Computed properties of CdAt3 (C2)

The starting structure is a guess, made by putting other elements into another crystal's structure, with its cell estimated from like compounds, by learned potentials and a fit to DFT's volumes.

Method
PBEsol: plane-wave DFT (our DFT code), gave the structure
DD-PBE0: dielectric-dependent hybrid DFT (VASP), at the PBEsol geometry
PBEsol+SOC: plane-wave DFT (VASP), at the PBEsol geometry

Computing times, on virtual CPUs of a shared AMD EPYC server
Method | k-points | One run
PBEsol (our DFT code) | 4×4×3 | 1.9 min on 1 CPU
PBEsol+SOC (VASP) | 4×4×3 | not given
r2SCAN (our DFT code) | 4×4×3 | 48 s on 2 CPUs
TM (VASP) | 4×4×3 | not given
DD-PBE0 (VASP) | 3×3×2 | not given
One run is the wall time to compute the 8-atom cell from scratch, at fixed geometry with those k-points, plus any analysis of its bands, orbitals and charges, which differs between methods. One run of DD-PBE0 (VASP) leaves out the run for its permittivity.

The DD-PBE0 k-mesh misses a band edge, which was reached by a step of 0.59 eV along the PBEsol bands. Spin-orbit coupling splits the 6p bands of At by 2 eV or more, so the gaps, masses and densities of states of a method without it are rough. DD-PBE0 is a dielectric-dependent global hybrid on PBE, whose share of exact exchange is 1/ε∞. By the cell's electronic permittivity in r2SCAN, 1/ε∞ is 16.0%.

Structure
Monoclinic, C2 (No. 5), with a = 12.815 Å, b = 6.903 Å, c = 9.091 Å, β = 118.8°
Cd 4c (0.1850, 0.001, 0.081)
At 2a (0, 0.721, 0), 2b (0, 0.747, 1/2), 4c (0.1090, 0.252, 0.794), 4c (0.2273, 0.256, 0.357)

Properties
Band gap (eV): PBEsol gives 1.31, DD-PBE0 gives 2.37, PBEsol+SOC gives 0.65
Formation energy (eV/atom): PBEsol gives −0.502
Volume per atom (Å³): PBEsol gives 44.03
Bulk modulus (GPa): PBEsol gives 7

In PBEsol the gap is indirect; the valence edge is mainly At p; the conduction edge is mainly At p. r2SCAN in our DFT code disagrees on the formation energy, giving −0.733 eV/atom. The hybrid HSE06 in the program VASP has no result, as it relaxes the crystal to another structure. The hybrid HSE06 in our DFT code has no result, as it relaxes the crystal to another structure.

Stability
At 0 K, PBEsol finds a vibration that is very soft or unstable, though local-orbital LDA in the program CP2K finds no imaginary vibration at the zone centre.